Relaxed crystal structures

GaReCl8 (Cmcm), relaxed in r2SCAN+rVV10:
{"group": "Cmcm", "cell": {"a": 7.809, "b": 16.7, "c": 7.934}, "sites": [["Ga", "4c", 0, 0.1807, 0.25], ["Re", "4c", 0, 0.3871, 0.25], ["Cl", "8f", 0, 0.1143, 0.0217], ["Cl", "8f", 0, 0.3661, 0.5316], ["Cl", "8g", 0.2139, 0.2732, 0.25], ["Cl", "8g", 0.2082, 0.478, 0.25]]}

Re2I3Cl5 (P2/c), relaxed in r2SCAN+rVV10:
{"group": "P2/c", "cell": {"a": 6.587, "b": 6.776, "c": 12.839, "beta": 91.36}, "sites": [["Re", "4g", 0.1799, 0.2546, 0.3082], ["I", "2e", 0, 0.6015, 0.25], ["I", "4g", 0.1589, 0.1151, 0.1087], ["Cl", "2f", 0.5, 0.4136, 0.25], ["Cl", "4g", 0.3478, 0.9669, 0.3555], ["Cl", "4g", 0.2649, 0.3892, 0.4682]]}
